Relaxed structures from a DFT study of interstitial F in amorphous In-Ga oxide (In:Ga = 2:1)

They can include metastable forms and reference structures, such as a clean host or a free molecule. Learned potentials proposed many of the starting structures, and made any amorphous part.

A periodic cell (FGa24In48O108, charge -1), relaxed in r2SCAN:
181
Lattice="13.1928 0 0 0 13.1928 0 0 0 13.1928" pbc="T T T"
In 1.156 6.847 0.069
O 12.394 8.008 0.077
O 9.294 3.274 0.178
In 11.331 12.146 0.249
O 3.981 2.731 0.3
In 8.267 9.222 0.346
In 3.011 11.963 0.264
Ga 0.269 1.682 0.445
In 4.71 6.972 0.379
O 6.645 2.62 0.635
O 9.619 0.549 0.85
O 6.569 7.976 0.781
In 8.119 12.31 0.818
Ga 10.899 7.093 0.859
In 0.476 9.651 0.905
O 1.677 0.31 0.983
Ga 10.74 4.201 1.214
O 4.546 0.136 1.334
O 5.579 5.338 1.266
In 7.554 6.105 1.28
Ga 5.248 3.611 1.397
O 12.31 0.646 1.549
O 1.41 2.891 1.473
O 7.063 10.679 1.51
O 9.667 5.78 1.686
O 3.787 8.172 1.747
In 8.393 2.131 1.823
In 5.259 9.614 1.8
O 1.909 10.916 1.807
O 12.149 10.951 1.886
O 12.261 5.093 2.118
O 1.015 7.73 2.092
In 3.072 1.556 2.167
O 9.066 8.918 2.246
O 10.353 2.809 2.409
O 7.327 0.27 2.459
Ga 0.47 3.996 2.603
O 11.296 7.706 2.619
In 0.535 12.564 2.643
O 4.335 3.132 2.933
O 4.36 11.214 2.857
Ga 5.58 12.657 2.906
In 10.822 9.802 3.018
Ga 11.441 1.54 3.206
O 7.324 3.122 3.327
O 7.44 6.375 3.299
O 1.584 5.176 3.464
In 12.912 6.698 3.545
In 2.664 7.653 3.512
O 12.811 2.781 3.69
In 9.573 6.471 3.698
Ga 2.738 10.816 3.734
O 9.4 11.312 3.664
O 5.996 8.88 3.797
In 7.903 9.819 3.769
O 2.108 0.764 3.901
O 4.239 6.328 3.901
O 4.81 0.78 3.988
Ga 5.93 6.997 4.106
O 12.412 0.196 4.198
Ga 5.757 2.425 4.224
O 1.032 11.298 4.253
O 6.589 11.651 4.263
O 9.79 1.337 4.395
In 8.307 12.94 4.433
O 9.494 4.545 4.497
In 3.322 4.554 4.589
O 3.277 9.306 4.634
Ga 8.576 2.936 4.744
O 9.062 8.104 4.904
O 11.729 9.721 4.873
O 1.015 7.473 4.975
O 11.399 6.414 5.111
O 5.244 3.858 5.24
Ga 3.402 0.338 5.255
O 7.126 1.544 5.276
In 0.62 1.85 5.26
In 5.355 10.346 5.43
In 12.502 11.556 5.438
O 3.522 11.694 5.455
O 2.334 3.095 5.709
In 10.956 4.473 5.925
O 6.37 6.848 5.918
O 7.403 9.681 6.078
In 10.786 8.327 6.176
O 12.085 2.665 6.347
Ga 7.805 7.887 6.366
O 9.235 2.971 6.497
O 4.344 1.132 6.647
In 10.349 1.109 6.569
O 8.695 12.872 6.568
O 3.611 5.932 6.725
O 1.674 0.72 6.758
Ga 0.804 7.521 6.786
In 5.527 5.028 6.866
O 11.806 12.892 6.891
In 6.405 0.674 7.029
In 2.53 10.519 6.967
O 0.495 11.022 7.232
O 6.234 11.799 7.203
Ga 2.942 2.203 7.347
O 4.611 9.679 7.311
O 10.315 10.073 7.406
O 9.175 7.513 7.538
O 2.129 8.559 7.505
In 8.38 11.009 7.482
O 12.352 8.085 7.599
O 0.654 5.893 7.686
In 4.021 7.695 7.863
O 4.16 3.625 8.003
O 7.207 4.75 7.96
O 11.007 4.796 7.965
In 0.324 12.984 8.157
O 1.417 3.11 8.335
In 2.417 4.972 8.318
In 12.191 3.119 8.444
In 8.659 3.269 8.491
In 12.077 10.115 8.501
O 7.096 1.772 8.634
O 10.256 1.828 8.63
Ga 5.139 11.141 8.574
O 3.381 11.735 8.592
O 5.903 7.193 8.707
In 12.254 6.182 9.021
O 7.972 9.733 9.145
Ga 9.32 8.287 9.222
O 12.739 1.396 9.363
O 3.376 1.375 9.468
Ga 7.003 5.732 9.512
O 3.086 6.599 9.477
O 12.181 11.911 9.619
O 5.992 12.329 9.824
In 4.777 2.992 9.868
O 9.049 12.316 9.929
In 10.865 0.332 9.984
In 1.434 2.009 10.13
O 10.718 7.122 10.07
O 0.11 9.584 10.114
O 4.853 9.958 10.132
Ga 3.183 12.754 10.13
O 1.336 12.917 10.09
O 12.512 4.309 10.212
O 8.502 4.508 10.214
O 8.034 7.206 10.243
In 7.486 0.558 10.346
In 6.398 8.546 10.271
O 10.317 9.599 10.313
O 5.594 4.955 10.503
O 3.048 4.026 10.676
Ga 3.972 5.86 10.891
F 0.069 6.902 10.85
Ga 8.946 10.72 10.86
Ga 0.476 11.293 10.88
O 9.003 1.776 11.231
O 6.143 2.166 11.165
In 11.903 8.595 11.337
In 9.417 6.112 11.497
O 4.753 7.62 11.525
In 3.322 9.275 11.531
O 2.292 11.105 11.506
O 7.387 9.95 11.689
In 5.716 11.372 11.672
O 4.071 12.971 11.787
In 7.684 3.469 11.95
O 11.427 0.466 11.983
Ga 12.399 4.354 12.011
O 1.134 2.227 12.095
O 6.923 12.946 12.421
O 12.783 10.932 12.491
O 7.728 5.471 12.554
Ga 10.255 1.764 12.672
In 2.398 3.814 12.707
O 11.062 5.459 12.743
O 3.163 5.85 12.685
O 1.757 8.666 12.664
In 5.33 1.162 12.846
O 9.708 7.851 12.805
O 9.503 11.079 12.83
O 0.662 4.939 12.932
O 11.88 2.909 13.144
O 4.492 10.386 13.066

A periodic cell (FGa24In48O108, charge -1), relaxed in HSE06:
181
Lattice="13.1928 0 0 0 13.1928 0 0 0 13.1928" pbc="T T T"
O 12.386 8.02 0.045
In 1.175 6.856 0.088
O 9.285 3.269 0.197
In 11.321 12.151 0.233
O 3.972 2.746 0.284
In 3.019 11.968 0.279
Ga 0.265 1.694 0.434
In 4.727 6.964 0.388
In 8.261 9.223 0.356
O 6.639 2.611 0.642
O 9.598 0.548 0.848
O 6.578 7.969 0.787
In 8.109 12.308 0.824
Ga 10.893 7.096 0.85
In 0.462 9.665 0.862
O 1.683 0.318 0.988
Ga 10.734 4.195 1.219
O 4.541 0.166 1.349
O 5.598 5.33 1.259
In 7.568 6.109 1.269
Ga 5.242 3.608 1.382
O 12.31 0.642 1.517
O 1.402 2.896 1.459
O 7.049 10.676 1.494
O 9.672 5.777 1.7
In 8.386 2.12 1.826
O 3.809 8.158 1.75
In 5.256 9.614 1.814
O 1.891 10.916 1.774
O 12.132 10.943 1.861
O 12.263 5.086 2.122
O 1.022 7.722 2.079
In 3.06 1.562 2.159
O 9.066 8.945 2.25
O 10.349 2.792 2.411
O 7.33 0.253 2.473
Ga 0.469 3.992 2.602
O 11.301 7.72 2.599
In 0.524 12.554 2.604
O 4.345 11.228 2.833
O 4.342 3.116 2.921
Ga 5.576 12.661 2.914
In 10.816 9.812 3.014
Ga 11.444 1.533 3.201
O 7.444 6.373 3.284
O 7.342 3.083 3.353
O 1.605 5.159 3.438
In 12.905 6.71 3.523
In 2.669 7.644 3.504
O 12.818 2.768 3.682
In 9.569 6.45 3.706
Ga 2.739 10.817 3.731
O 9.38 11.303 3.675
O 6.005 8.875 3.802
In 7.901 9.814 3.772
O 2.127 0.785 3.908
O 4.24 6.324 3.92
O 4.829 0.772 4.017
Ga 5.939 6.989 4.106
O 12.419 0.184 4.157
Ga 5.774 2.408 4.238
O 1.035 11.315 4.215
O 6.575 11.634 4.268
O 9.791 1.324 4.41
In 8.3 12.925 4.449
In 3.335 4.522 4.527
O 9.498 4.533 4.518
O 3.293 9.302 4.587
Ga 8.599 2.912 4.758
O 9.074 8.091 4.901
O 11.707 9.753 4.872
O 1.016 7.454 4.954
O 11.398 6.409 5.086
O 5.226 3.838 5.241
Ga 3.404 0.333 5.255
O 7.127 1.522 5.31
In 0.621 1.857 5.252
In 5.355 10.335 5.437
In 12.528 11.568 5.414
O 3.511 11.685 5.465
O 2.321 3.12 5.688
In 10.972 4.47 5.917
O 6.396 6.822 5.908
O 7.403 9.667 6.076
In 10.791 8.333 6.167
O 12.09 2.671 6.347
Ga 7.816 7.875 6.356
O 9.241 2.959 6.516
In 10.342 1.097 6.58
O 8.733 12.829 6.557
O 4.314 1.13 6.665
O 1.654 0.75 6.758
O 3.639 5.948 6.777
Ga 0.823 7.528 6.77
O 11.829 12.907 6.847
In 5.514 5.016 6.856
In 6.368 0.671 7.042
In 2.551 10.546 7.017
O 0.512 11.041 7.22
O 6.246 11.805 7.224
Ga 2.922 2.249 7.309
O 4.618 9.689 7.319
O 10.316 10.048 7.432
O 9.18 7.523 7.533
O 2.148 8.576 7.471
In 8.383 10.986 7.466
O 12.367 8.1 7.564
O 0.681 5.922 7.701
O 11.048 4.806 7.936
In 4.024 7.707 7.889
O 4.151 3.613 8.021
O 7.17 4.727 7.97
In 0.312 12.998 8.14
In 2.429 4.992 8.343
O 1.44 3.125 8.35
In 12.169 3.116 8.448
In 8.624 3.244 8.493
In 12.098 10.123 8.472
O 7.123 1.723 8.632
O 10.256 1.822 8.64
Ga 5.158 11.145 8.599
O 3.403 11.739 8.621
O 5.902 7.21 8.726
In 12.26 6.176 9.003
O 7.979 9.742 9.145
Ga 9.321 8.296 9.216
O 12.743 1.401 9.349
Ga 6.989 5.729 9.51
O 3.087 6.622 9.494
O 3.374 1.368 9.57
O 12.17 11.917 9.583
In 4.734 3.008 9.903
O 6.008 12.317 9.855
In 10.867 0.322 9.98
O 9.056 12.329 9.986
In 1.427 1.991 10.122
O 10.722 7.114 10.058
O 0.085 9.603 10.108
O 1.322 12.898 10.069
O 12.476 4.312 10.209
O 8.489 4.501 10.202
O 8.036 7.202 10.233
O 4.867 9.953 10.151
Ga 3.168 12.736 10.173
In 6.409 8.549 10.28
O 10.302 9.579 10.342
In 7.481 0.553 10.367
O 5.578 4.969 10.504
O 3.04 4.067 10.685
F 0.08 6.912 10.796
Ga 3.969 5.883 10.906
Ga 8.95 10.718 10.875
Ga 0.477 11.3 10.868
O 8.969 1.793 11.25
O 6.129 2.178 11.166
In 11.907 8.564 11.299
In 9.408 6.115 11.488
O 4.754 7.632 11.549
O 2.306 11.111 11.492
In 3.339 9.288 11.561
O 7.392 9.948 11.696
In 5.726 11.367 11.693
O 4.08 12.95 11.821
In 7.685 3.464 11.949
O 11.392 0.472 11.973
Ga 12.388 4.368 12.009
O 1.124 2.24 12.082
O 6.909 12.948 12.441
O 12.81 10.991 12.492
O 7.745 5.453 12.556
Ga 10.234 1.766 12.676
In 2.385 3.825 12.696
O 11.048 5.466 12.74
O 3.167 5.858 12.708
O 1.752 8.667 12.651
In 5.323 1.166 12.846
O 9.669 7.827 12.825
O 0.663 4.966 12.903
O 9.498 11.083 12.852
O 11.871 2.92 13.138
O 4.493 10.392 13.079

A periodic cell (Ga24In48O108), relaxed in r2SCAN:
180
Lattice="13.1928 0 0 0 13.1928 0 0 0 13.1928" pbc="T T T"
O 12.474 7.91 0.066
O 9.272 3.287 0.163
O 3.953 2.723 0.287
In 1.258 6.786 0.29
In 2.985 11.971 0.261
In 11.288 12.16 0.276
Ga 0.239 1.69 0.416
In 4.74 6.971 0.415
In 8.276 9.224 0.358
O 6.626 2.63 0.611
O 9.586 0.56 0.831
O 6.59 7.981 0.794
In 8.074 12.326 0.834
Ga 10.961 7.067 0.875
In 0.49 9.629 0.871
O 1.639 0.323 0.964
Ga 10.722 4.204 1.172
O 4.516 0.139 1.314
O 5.617 5.326 1.266
In 7.576 6.101 1.273
O 1.367 2.922 1.427
Ga 5.228 3.61 1.378
O 12.283 0.656 1.543
O 7.061 10.667 1.528
O 9.687 5.801 1.68
In 8.37 2.15 1.804
O 3.787 8.161 1.777
In 5.246 9.624 1.795
O 1.881 10.919 1.797
O 12.15 10.95 1.876
O 12.287 5.124 2.033
In 3.042 1.57 2.136
O 1.033 7.757 2.171
O 9.073 8.895 2.252
O 10.344 2.823 2.38
O 7.29 0.29 2.453
Ga 0.438 3.989 2.597
O 11.327 7.721 2.637
In 0.514 12.566 2.63
O 4.335 11.22 2.846
O 4.301 3.146 2.915
Ga 5.549 12.67 2.902
In 10.818 9.807 3.026
Ga 11.41 1.547 3.195
O 7.298 3.12 3.319
O 7.439 6.37 3.293
O 1.561 5.172 3.442
In 12.919 6.684 3.574
In 2.688 7.674 3.573
O 9.373 11.331 3.592
O 12.761 2.812 3.701
In 9.565 6.464 3.694
In 7.884 9.826 3.736
Ga 2.727 10.837 3.737
O 5.976 8.878 3.792
O 2.079 0.773 3.874
O 4.231 6.318 3.925
O 4.778 0.796 3.974
Ga 5.93 6.992 4.098
O 12.402 0.213 4.202
Ga 5.736 2.428 4.215
O 1.01 11.294 4.242
O 6.568 11.658 4.248
O 9.778 1.337 4.375
In 8.289 12.942 4.414
O 9.473 4.527 4.47
In 3.306 4.527 4.551
Ga 8.547 2.922 4.736
O 3.258 9.341 4.682
O 9.056 8.091 4.899
O 11.628 9.776 4.937
O 1.033 7.457 4.999
O 11.397 6.375 5.107
Ga 3.371 0.359 5.242
In 0.598 1.844 5.242
O 5.216 3.854 5.239
O 7.105 1.533 5.269
In 5.354 10.352 5.423
In 12.511 11.578 5.436
O 3.507 11.719 5.44
O 2.3 3.097 5.688
In 10.948 4.408 5.87
O 6.353 6.85 5.911
O 7.412 9.683 6.049
In 10.756 8.287 6.17
O 12.082 2.634 6.359
Ga 7.791 7.878 6.352
O 9.225 2.944 6.48
O 8.724 12.844 6.534
In 10.348 1.093 6.567
O 4.307 1.158 6.632
O 1.648 0.723 6.749
O 3.584 5.966 6.795
Ga 0.85 7.5 6.804
In 5.495 5.047 6.857
In 2.542 10.505 6.933
O 11.776 12.842 6.93
In 6.348 0.702 7.024
O 0.494 10.989 7.228
O 6.215 11.822 7.182
Ga 2.914 2.239 7.328
O 4.622 9.674 7.305
O 9.141 7.451 7.538
O 12.356 8.06 7.539
In 8.323 11.034 7.462
O 2.12 8.574 7.555
O 10.217 9.878 7.637
O 0.655 5.899 7.743
O 7.181 4.744 7.948
O 10.945 4.748 7.914
In 4.016 7.712 7.924
O 4.136 3.644 7.987
In 0.335 12.95 8.156
O 1.4 3.114 8.357
In 2.417 4.985 8.418
In 12.198 3.114 8.453
In 8.665 3.284 8.473
In 12.131 10.043 8.496
O 7.067 1.798 8.62
O 10.255 1.819 8.629
Ga 5.15 11.114 8.566
O 3.394 11.726 8.559
O 5.907 7.203 8.73
In 12.114 6.196 8.864
Ga 9.277 8.502 9.086
O 7.825 9.797 9.094
O 3.396 1.413 9.44
O 12.731 1.367 9.364
Ga 7.052 5.771 9.481
O 3.068 6.647 9.561
O 12.21 11.848 9.63
In 4.823 3.032 9.827
O 5.942 12.354 9.812
O 9.019 12.35 9.939
In 10.872 0.297 9.963
Ga 3.248 12.811 10.042
In 1.435 1.942 10.115
O 4.819 9.947 10.146
O 1.383 12.866 10.068
O 12.491 4.422 10.16
O 8.535 4.555 10.183
O 10.917 7.2 10.167
O 8.11 7.277 10.179
O 0.033 9.45 10.175
In 7.457 0.589 10.337
In 6.398 8.544 10.299
O 10.167 9.642 10.368
O 5.647 4.979 10.505
O 3.093 4.07 10.65
Ga 4.019 5.874 10.927
Ga 8.876 10.804 10.931
Ga 0.447 11.209 10.886
O 8.97 1.816 11.211
O 6.132 2.187 11.161
In 9.461 6.195 11.444
In 11.693 8.8 11.519
O 4.777 7.616 11.567
In 3.306 9.255 11.561
O 2.161 11.026 11.646
O 7.351 9.964 11.709
In 5.676 11.377 11.66
O 4.028 12.95 11.756
In 7.676 3.532 11.921
O 11.394 0.445 11.975
Ga 12.365 4.363 11.968
O 1.113 2.235 12.062
O 12.601 10.791 12.443
O 6.896 12.942 12.408
O 7.782 5.544 12.525
Ga 10.216 1.766 12.64
In 2.386 3.813 12.656
O 0.691 5.03 12.696
O 11.038 5.451 12.726
O 1.777 8.563 12.688
In 5.307 1.165 12.823
O 3.211 5.812 12.757
O 9.825 7.94 12.801
O 9.463 11.099 12.855
O 11.867 2.91 13.091
O 4.472 10.391 13.071
